Relaxed structures: Fm-3m NiO(100) on P42/ncm AuBr(001)

2 cells of NiO(100) on 2 of AuBr(001), with [011] along [110]; the film is strained by +0.9% and +0.8% in the plane and −0.2% along its normal. The learned potential PET-MAD placed the film on the substrate, for up to three pairs of terminations. DFT then relaxed up to 6 Å on each side of the interface, with the rest of the substrate held and the rest of the film rigid, and the same atoms of each slab alone.

The interface (12 Au, 12 Br, 36 Ni and 36 O atoms), relaxed in r2SCAN+rVV10:
96
Lattice="4.1836 4.1836 0 -4.1836 4.1836 0 0 0 50.4" pbc="T T F"
Br 0.002 2.089 7.116
Br 0.002 6.273 7.116
Au -1.042 3.131 9.111
Au -3.136 5.225 9.108
Au 1.048 5.225 9.108
Au -1.042 7.314 9.111
Br -2.089 4.176 11.095
Br 2.095 4.176 11.095
Br 0 2.092 13.397
Br 0 6.276 13.397
Au -1.046 1.046 15.383
Au -3.138 3.138 15.383
Au 1.046 3.138 15.383
Au -1.046 5.23 15.383
Br -2.092 4.184 17.369
Br 2.092 4.184 17.369
Br 0.004 2.079 19.696
Br 0.003 6.261 19.694
Au -1.023 3.152 21.682
Au -3.105 5.233 21.682
Au 1.079 5.233 21.68
Au -1.024 7.335 21.68
Br -1.993 4.264 23.69
Br 2.191 4.263 23.688
Ni -0.522 1.536 26.594
Ni -2.617 3.626 26.579
O -0.522 3.629 26.59
Ni 1.567 3.626 26.578
O -2.618 5.725 26.59
Ni -0.522 5.72 26.595
O 1.566 5.725 26.591
O -0.522 7.812 26.59
O -0.53 1.546 28.643
O -2.622 3.638 28.637
Ni -0.529 3.636 28.627
O 1.562 3.638 28.636
Ni -2.621 5.728 28.627
O -0.53 5.729 28.643
Ni 1.563 5.728 28.627
Ni -0.529 7.82 28.627
Ni -0.531 1.548 30.703
Ni -2.623 3.64 30.701
O -0.531 3.64 30.707
Ni 1.561 3.64 30.701
O -2.623 5.732 30.707
Ni -0.531 5.732 30.703
O 1.561 5.732 30.707
O -0.53 7.823 30.707
O -0.534 1.552 32.768
O -2.626 3.643 32.768
Ni -0.534 3.643 32.768
O 1.558 3.643 32.768
Ni -2.626 5.735 32.768
O -0.534 5.735 32.768
Ni 1.558 5.735 32.768
Ni -0.534 7.827 32.768
Ni -0.537 1.555 34.838
O 1.554 1.555 34.838
Ni -2.629 3.647 34.838
O -0.538 3.647 34.838
Ni 1.554 3.647 34.838
O 3.646 3.647 34.838
Ni -0.537 5.739 34.838
O 1.554 5.739 34.838
O -0.541 1.559 36.908
Ni 1.551 1.559 36.908
O -2.633 3.651 36.908
Ni -0.541 3.651 36.908
O 1.551 3.651 36.908
Ni 3.642 3.651 36.908
O -0.541 5.743 36.908
Ni 1.551 5.743 36.908
Ni -0.541 1.558 39.008
O 1.55 1.558 38.992
Ni -2.633 3.649 39.008
O -0.541 3.65 38.991
Ni 1.551 3.65 39.008
O 3.642 3.649 38.992
Ni -0.541 5.741 39.008
O 1.55 5.742 38.991
O -0.543 1.557 41.082
Ni 1.549 1.557 41.103
O -2.635 3.649 41.084
Ni -0.542 3.649 41.102
O 1.549 3.648 41.082
Ni 3.641 3.649 41.103
O -0.543 5.741 41.084
Ni 1.549 5.74 41.102
Ni -0.541 1.556 43.189
O 1.55 1.555 43.206
Ni -2.633 3.647 43.191
O -0.542 3.648 43.205
Ni 1.55 3.647 43.189
O 3.642 3.647 43.206
Ni -0.542 5.739 43.191
O 1.55 5.74 43.205

The strained slab of Fm-3m NiO(100) alone (36 Ni and 36 O atoms), relaxed in r2SCAN+rVV10:
72
Lattice="4.1836 4.1836 0 -4.1836 4.1836 0 0 0 30.24" pbc="T T F"
O -0.52 3.629 6.84
O -2.612 5.721 6.84
O 1.571 5.721 6.84
O -0.521 7.813 6.84
Ni -0.518 1.535 6.856
Ni -2.61 3.626 6.856
Ni 1.574 3.626 6.856
Ni -0.518 5.718 6.856
O -0.527 1.545 8.902
O -2.619 3.637 8.902
Ni -0.526 3.635 8.887
O 1.565 3.637 8.902
Ni -2.618 5.727 8.887
O -0.527 5.729 8.902
Ni 1.566 5.727 8.887
Ni -0.526 7.819 8.887
Ni -0.525 1.545 10.971
Ni -2.618 3.637 10.971
O -0.525 3.636 10.975
Ni 1.566 3.637 10.971
O -2.617 5.728 10.975
Ni -0.525 5.728 10.971
O 1.567 5.728 10.975
O -0.525 7.82 10.975
O -0.525 1.546 13.05
O -2.617 3.638 13.05
Ni -0.525 3.638 13.05
O 1.567 3.638 13.05
Ni -2.617 5.729 13.05
O -0.525 5.729 13.05
Ni 1.567 5.729 13.05
Ni -0.525 7.821 13.05
Ni -0.529 1.55 15.121
Ni -2.621 3.641 15.121
O -0.529 3.641 15.121
Ni 1.563 3.641 15.121
O -2.621 5.733 15.121
Ni -0.529 5.733 15.121
O 1.563 5.733 15.121
O -0.529 7.825 15.121
O -0.532 1.553 17.191
O -2.624 3.645 17.191
Ni -0.532 3.645 17.191
O 1.559 3.645 17.191
Ni -2.624 5.737 17.191
O -0.532 5.737 17.191
Ni 1.559 5.737 17.191
Ni -0.532 7.829 17.191
Ni -0.532 1.552 19.291
Ni -2.624 3.644 19.291
O -0.533 3.644 19.273
Ni 1.559 3.644 19.291
O -2.625 5.735 19.274
Ni -0.533 5.736 19.291
O 1.559 5.736 19.273
O -0.533 7.827 19.274
O -0.534 1.551 21.365
O -2.626 3.643 21.366
Ni -0.534 3.643 21.385
O 1.558 3.643 21.365
Ni -2.626 5.735 21.386
O -0.534 5.735 21.366
Ni 1.558 5.734 21.385
Ni -0.534 7.827 21.386
Ni -0.532 1.55 23.472
Ni -2.624 3.641 23.473
O -0.533 3.642 23.488
Ni 1.559 3.642 23.472
O -2.625 5.733 23.488
Ni -0.533 5.733 23.473
O 1.559 5.734 23.488
O -0.533 7.825 23.488
